Relaxed crystal structures

IrPdB (Fdd2), relaxed in PBE:
{"group": "Fdd2", "cell": {"a": 8.831, "b": 10.232, "c": 6.688}, "sites": [["Ir", "16b", 0.0128, 0.1327, 0], ["Pd", "16b", 0.0875, 0.1153, 0.5902], ["B", "16b", 0.0597, 0.2356, 0.2686]]}

W2IrB6 (Cmcm), relaxed in PBE:
{"group": "Cmcm", "cell": {"a": 8.845, "b": 5.071, "c": 7.583}, "sites": [["Ir", "4c", 0, 0.3379, 0.25], ["W", "8g", 0.3347, 0.3306, 0.25], ["B", "8f", 0, 0.3274, 0.5459], ["B", "16h", 0.3306, 0.3351, 0.5447]]}

Zr3Ir5B2 (P4/mbm), relaxed in PBE:
{"group": "P4/mbm", "cell": {"a": 9.358, "c": 3.384}, "sites": [["Zr", "2a", 0, 0, 0], ["Zr", "4g", 0.1763, 0.6763, 0], ["Ir", "2c", 0, 0.5, 0.5], ["Ir", "8j", 0.0721, 0.2218, 0.5], ["B", "4g", 0.6189, 0.1189, 0]]}

Nb2IrB2 (Pnnm), relaxed in PBE:
{"group": "Pnnm", "cell": {"a": 9.596, "b": 7.505, "c": 3.35}, "sites": [["Nb", "4g", 0.3761, 0.3221, 0], ["Nb", "4g", 0.6403, 0.0757, 0], ["Ir", "4g", 0.108, 0.1279, 0], ["B", "4g", 0.0401, 0.6135, 0], ["B", "4g", 0.2338, 0.6265, 0]]}

Nb7Ir6B7 (P-6), relaxed in PBE:
{"group": "P-6", "cell": {"a": 9.336, "c": 3.318}, "sites": [["Nb", "1a", 0, 0, 0], ["Nb", "3j", 0.277, 0.9129, 0], ["Nb", "3j", 0.7149, 0.076, 0], ["Ir", "3k", 0.5126, 0.1556, 0.5], ["Ir", "3k", 0.486, 0.8431, 0.5], ["B", "3k", 0.2248, 0.0688, 0.5], ["B", "3k", 0.7805, 0.9335, 0.5], ["B", "1e", "2/3", "1/3", 0]]}

Nb2IrB2 (P4/mnc), no spin, relaxed in PBE:
{"group": "P4/mnc", "cell": {"a": 5.93, "c": 6.861}, "sites": [["Nb", "8h", 0.1599, 0.6895, 0], ["Ir", "4e", 0, 0, 0.284], ["B", "8g", 0.3888, 0.8888, 0.25]]}

Nb2IrB2 (Cmmm), no spin, relaxed in PBE:
{"group": "Cmmm", "cell": {"a": 2.999, "b": 11.283, "c": 3.569}, "sites": [["Ir", "2a", 0, 0, 0], ["Nb", "4j", 0, 0.3591, 0.5], ["B", "4i", 0, 0.2075, 0]]}

Nb3IrB3 (Cmcm), relaxed in PBE:
{"group": "Cmcm", "cell": {"a": 3.331, "b": 8.91, "c": 11.295}, "sites": [["Ir", "4a", 0, 0, 0], ["Nb", "4c", 0, 0.9999, 0.25], ["Nb", "8f", 0, 0.288, 0.1076], ["B", "4c", 0, 0.7031, 0.25], ["B", "8f", 0, 0.5915, 0.1097]]}

Nb3IrB4 (Pmmm), relaxed in PBE:
{"group": "Pmmm", "cell": {"a": 3.075, "b": 3.418, "c": 8.404}, "sites": [["Nb", "1a", 0, 0, 0], ["Nb", "2s", 0.5, 0, 0.306], ["Ir", "1g", 0, 0.5, 0.5], ["B", "2t", 0.5, 0.5, 0.1086], ["B", "2r", 0, 0.5, 0.2194]]}

NbIr2B2 (Cc), relaxed in PBE:
{"group": "Cc", "cell": {"a": 8.214, "b": 4.802, "c": 6.071, "beta": 102.42}, "sites": [["Nb", "4a", 0.155, 0.6119, 0.9], ["Ir", "4a", -0.0001, 0.1097, -0.0048], ["Ir", "4a", 0.3468, 0.1122, 0.0846], ["B", "4a", 0.1662, 0.8707, 0.2501], ["B", "4a", 0.3533, 0.6952, 0.2544]]}

Ta2IrB6 (P-6m2), no spin, relaxed in PBE:
{"group": "P-6m2", "cell": {"a": 3.033, "c": 10.931}, "sites": [["Ir", "1a", 0, 0, 0], ["B", "2h", "1/3", "2/3", 0.1394], ["B", "2g", 0, 0, 0.1989], ["Ta", "2h", "1/3", "2/3", 0.346], ["B", "1b", 0, 0, 0.5], ["B", "1f", "2/3", "1/3", 0.5]]}

Ta2Ir2B7 (P-6m2), no spin, relaxed in PBE:
{"group": "P-6m2", "cell": {"a": 3.026, "c": 13.71}, "sites": [["B", "1c", "1/3", "2/3", 0], ["Ir", "2g", 0, 0, 0.0999], ["B", "2h", "1/3", "2/3", 0.2148], ["B", "2g", 0, 0, 0.2598], ["Ta", "2h", "1/3", "2/3", 0.3769], ["B", "1b", 0, 0, 0.5], ["B", "1f", "2/3", "1/3", 0.5]]}

Ta2Ir2B5 (P-6m2), no spin, relaxed in PBE:
{"group": "P-6m2", "cell": {"a": 3.085, "c": 11.752}, "sites": [["B", "1c", "1/3", "2/3", 0], ["Ir", "2g", 0, 0, 0.1158], ["B", "2h", "1/3", "2/3", 0.2191], ["Ta", "2g", 0, 0, 0.3604], ["B", "1d", "1/3", "2/3", 0.5], ["B", "1f", "2/3", "1/3", 0.5]]}

Ta5Ir2B13 (P-6m2), relaxed in PBE:
{"group": "P-6m2", "cell": {"a": 3.07, "c": 23.553}, "sites": [["B", "1c", "1/3", "2/3", 0], ["Ir", "2g", 0, 0, 0.0578], ["B", "2h", "1/3", "2/3", 0.1215], ["B", "2g", 0, 0, 0.1499], ["Ta", "2h", "1/3", "2/3", 0.2173], ["B", "2g", 0, 0, 0.2872], ["B", "2i", "2/3", "1/3", 0.2862], ["Ta", "2h", "1/3", "2/3", 0.3584], ["B", "2g", 0, 0, 0.4284], ["B", "2i", "2/3", "1/3", 0.4294], ["Ta", "1d", "1/3", "2/3", 0.5]]}

Nb4Ir3B2 (Cmmm), no spin, relaxed in PBE:
{"group": "Cmmm", "cell": {"a": 2.944, "b": 22.614, "c": 3.757}, "sites": [["Ir", "2a", 0, 0, 0], ["Ir", "4i", 0, 0.127, 0], ["Nb", "4j", 0, 0.4346, 0.5], ["Nb", "4j", 0, 0.3038, 0.5], ["B", "4i", 0, 0.2285, 0]]}

Ta5Ir2B12 (R3m), relaxed in PBE:
{"group": "R3m", "cell": {"a": 3.086, "c": 67.716}, "sites": [["Ir", "3a", 0, 0, 0.9799], ["Ir", "3a", 0, 0, 0.02], ["Ta", "3a", 0, 0, 0.742], ["Ta", "3a", 0, 0, 0.7909], ["Ta", "3a", 0, 0, 0.8398], ["Ta", "3a", 0, 0, 0.8888], ["Ta", "3a", 0, 0, 0.9375], ["B", "3a", 0, 0, 0.6671], ["B", "3a", 0, 0, 0.7086], ["B", "3a", 0, 0, 0.052], ["B", "3a", 0, 0, 0.0996], ["B", "3a", 0, 0, 0.1485], ["B", "3a", 0, 0, 0.1978], ["B", "3a", 0, 0, 0.2472], ["B", "3a", 0, 0, 0.4325], ["B", "3a", 0, 0, 0.482], ["B", "3a", 0, 0, 0.5312], ["B", "3a", 0, 0, 0.5804], ["B", "3a", 0, 0, 0.6287]]}
